Relaxed crystal structures

Ba2ScWO5N (I4mm), relaxed in r2SCAN:
{"group": "I4mm", "cell": {"a": 5.758, "c": 8.445}, "sites": [["Ba", "4b", 0, 0.5, 0.255], ["W", "2a", 0, 0, 0.0157], ["Sc", "2a", 0, 0, 0.5083], ["N", "2a", 0, 0, 0.2271], ["O", "2a", 0, 0, 0.7428], ["O", "8c", 0.2387, 0.2387, -0.0117]]}

BaLaMgWO5N (P1), relaxed in r2SCAN:
{"group": "P1", "cell": {"a": 5.709, "b": 5.739, "c": 5.637, "alpha": 60.75, "beta": 60.83, "gamma": 59.13}, "sites": [["Ba", "1a", 0.257, 0.257, 0.243], ["La", "1a", 0.7609, 0.7749, 0.7248], ["Mg", "1a", 0.5106, 0.5057, 0.4962], ["W", "1a", 0.0215, 0.017, 0.9813], ["N", "1a", 0.2189, 0.2532, 0.7415], ["O", "1a", 0.7699, 0.7339, 0.3257], ["O", "1a", 0.7868, 0.211, 0.2683], ["O", "1a", 0.1917, 0.7563, 0.7618], ["O", "1a", 0.3121, 0.7488, 0.1776], ["O", "1a", 0.7248, 0.2086, 0.8041]]}

BaCaMgWO6 (P1), relaxed in r2SCAN:
{"group": "P1", "cell": {"a": 5.596, "b": 5.646, "c": 5.609, "alpha": 59.64, "beta": 60.28, "gamma": 60.2}, "sites": [["Ba", "1a", 0.257, 0.257, 0.243], ["Ca", "1a", 0.772, 0.7718, 0.7274], ["Mg", "1a", 0.5074, 0.5068, 0.4924], ["W", "1a", 0.0062, 0.0047, 0.9945], ["O", "1a", 0.1879, 0.2985, 0.7351], ["O", "1a", 0.7915, 0.7394, 0.291], ["O", "1a", 0.7788, 0.2132, 0.2662], ["O", "1a", 0.2136, 0.7746, 0.7441], ["O", "1a", 0.3232, 0.777, 0.1536], ["O", "1a", 0.7309, 0.2103, 0.7907]]}

BaLaW2ON5 (Cm), relaxed in r2SCAN:
{"group": "Cm", "cell": {"a": 8.077, "b": 7.919, "c": 5.812, "beta": 133.2}, "sites": [["Ba", "2a", 0, 0, 0], ["La", "2a", 0.4797, 0, 0.9763], ["W", "4b", 0.4783, 0.2425, 0.4791], ["O", "2a", 0.0663, 0, 0.603], ["N", "2a", 0.513, 0, 0.4876], ["N", "4b", 0.2756, 0.2751, 0.0565], ["N", "4b", 0.2831, 0.2409, 0.5492]]}

BaBe2WN4 (P31c), relaxed in r2SCAN:
{"group": "P31c", "cell": {"a": 5.053, "c": 9.988}, "sites": [["Ba", "2b", "1/3", "2/3", 0.735], ["W", "2b", "1/3", "2/3", 0.0563], ["Be", "2b", "1/3", "2/3", 0.4188], ["Be", "2a", 0, 0, -0.0123], ["N", "2b", "1/3", "2/3", 0.2425], ["N", "6c", 0.3344, 0.0126, -0.0107]]}

SrBe2WN4 (P31c), relaxed in r2SCAN:
{"group": "P31c", "cell": {"a": 5.014, "c": 9.765}, "sites": [["Sr", "2b", "1/3", "2/3", 0.735], ["W", "2b", "1/3", "2/3", 0.0607], ["Be", "2b", "1/3", "2/3", 0.4234], ["Be", "2a", 0, 0, -0.0091], ["N", "2b", "1/3", "2/3", 0.2495], ["N", "6c", 0.3354, 0.0151, -0.0068]]}

NaBaScWO6 (F-43m), relaxed in r2SCAN:
{"group": "F-43m", "cell": {"a": 8.051}, "sites": [["Ba", "4c", 0.25, 0.25, 0.25], ["Na", "4d", 0.75, 0.75, 0.75], ["Sc", "4b", 0.5, 0.5, 0.5], ["W", "4a", 0, 0, 0], ["O", "24f", 0.2389, 0, 0]]}

NaBaAlWO6 (F-43m), relaxed in r2SCAN:
{"group": "F-43m", "cell": {"a": 7.744}, "sites": [["Ba", "4c", 0.25, 0.25, 0.25], ["Na", "4d", 0.75, 0.75, 0.75], ["Al", "4b", 0.5, 0.5, 0.5], ["W", "4a", 0, 0, 0], ["O", "24f", 0.2492, 0, 0]]}

NaBaCoWO6 (F-43m), no spin, relaxed in r2SCAN:
{"group": "F-43m", "cell": {"a": 7.724}, "sites": [["Ba", "4c", 0.25, 0.25, 0.25], ["Na", "4d", 0.75, 0.75, 0.75], ["Co", "4b", 0.5, 0.5, 0.5], ["W", "4a", 0, 0, 0], ["O", "24f", 0.2491, 0, 0]]}

BaSrScWO5N (Imm2), relaxed in r2SCAN:
{"group": "Imm2", "cell": {"a": 5.702, "b": 5.691, "c": 8.397}, "sites": [["Ba", "2b", 0, 0.5, 0.255], ["Sr", "2b", 0, 0.5, 0.7691], ["W", "2a", 0, 0, 0.0155], ["Sc", "2a", 0, 0, 0.5081], ["N", "2a", 0, 0, 0.2282], ["O", "2a", 0, 0, 0.7435], ["O", "8e", 0.2371, 0.2421, -0.0148]]}

KBaScWO6 (F-43m), relaxed in r2SCAN:
{"group": "F-43m", "cell": {"a": 8.1}, "sites": [["Ba", "4c", 0.25, 0.25, 0.25], ["K", "4d", 0.75, 0.75, 0.75], ["Sc", "4b", 0.5, 0.5, 0.5], ["W", "4a", 0, 0, 0], ["O", "24f", 0.2382, 0, 0]]}

KBaScWO6 (F-43m), relaxed in PBEsol:
{"group": "F-43m", "cell": {"a": 8.067}, "sites": [["Ba", "4c", 0.25, 0.25, 0.25], ["K", "4d", 0.75, 0.75, 0.75], ["Sc", "4b", 0.5, 0.5, 0.5], ["W", "4a", 0, 0, 0], ["O", "24f", 0.239, 0, 0]]}

RbBaScWO6 (F-43m), relaxed in r2SCAN:
{"group": "F-43m", "cell": {"a": 8.148}, "sites": [["Ba", "4c", 0.25, 0.25, 0.25], ["Rb", "4d", 0.75, 0.75, 0.75], ["Sc", "4b", 0.5, 0.5, 0.5], ["W", "4a", 0, 0, 0], ["O", "24f", 0.2375, 0, 0]]}

KBaHfWO5N (Imm2), relaxed in r2SCAN:
{"group": "Imm2", "cell": {"a": 5.684, "b": 5.727, "c": 8.436}, "sites": [["Ba", "2b", 0, 0.5, 0.258], ["K", "2b", 0, 0.5, 0.7574], ["W", "2a", 0, 0, 0.0212], ["Hf", "2a", 0, 0, 0.5106], ["N", "2a", 0, 0, 0.231], ["O", "2a", 0, 0, 0.7428], ["O", "8e", 0.2408, 0.2408, -0.0083]]}

KBaScWO6 (P4/nmm), relaxed in r2SCAN:
{"group": "P4/nmm", "origin": 2, "cell": {"a": 5.724, "c": 8.127}, "sites": [["K", "2a", 0.75, 0.25, 0], ["Ba", "2b", 0.75, 0.25, 0.5], ["W", "2c", 0.25, 0.25, 0.2419], ["Sc", "2c", 0.25, 0.25, 0.7524], ["O", "2c", 0.25, 0.25, 0.0131], ["O", "2c", 0.25, 0.25, 0.4914], ["O", "8j", 0.4878, 0.4878, 0.2547]]}

KBaScWO6 (P42/mmc), relaxed in r2SCAN:
{"group": "P4_2/mmc", "cell": {"a": 5.726, "c": 8.115}, "sites": [["K", "2e", 0, 0, 0.25], ["Ba", "2f", 0.5, 0.5, 0.25], ["W", "2c", 0, 0.5, 0], ["Sc", "2d", 0, 0.5, 0.5], ["O", "4i", 0, 0.5, 0.2378], ["O", "8q", 0.2423, 0.2657, 0]]}

KBaScWO6 (P3m1), relaxed in r2SCAN:
{"group": "P3m1", "cell": {"a": 5.823, "c": 14.248}, "sites": [["K", "1b", "1/3", "2/3", 0.097], ["Ba", "1a", 0, 0, 0.2408], ["K", "1b", "1/3", "2/3", 0.3906], ["Ba", "1c", "2/3", "1/3", 0.588], ["K", "1a", 0, 0, 0.7379], ["Ba", "1c", "2/3", "1/3", 0.8789], ["W", "1a", 0, 0, -0.0108], ["Sc", "1c", "2/3", "1/3", 0.1376], ["W", "1c", "2/3", "1/3", 0.3347], ["Sc", "1a", 0, 0, 0.4888], ["W", "1b", "1/3", "2/3", 0.6447], ["Sc", "1b", "1/3", "2/3", 0.8412], ["O", "3d", 0.8442, 0.1558, 0.0655], ["O", "3d", 0.52, 0.48, 0.2459], ["O", "3d", 0.8268, 0.1732, 0.4064], ["O", "3d", 0.1738, 0.8262, 0.5736], ["O", "3d", 0.4824, 0.5176, 0.7325], ["O", "3d", 0.1559, 0.8441, 0.9102]]}
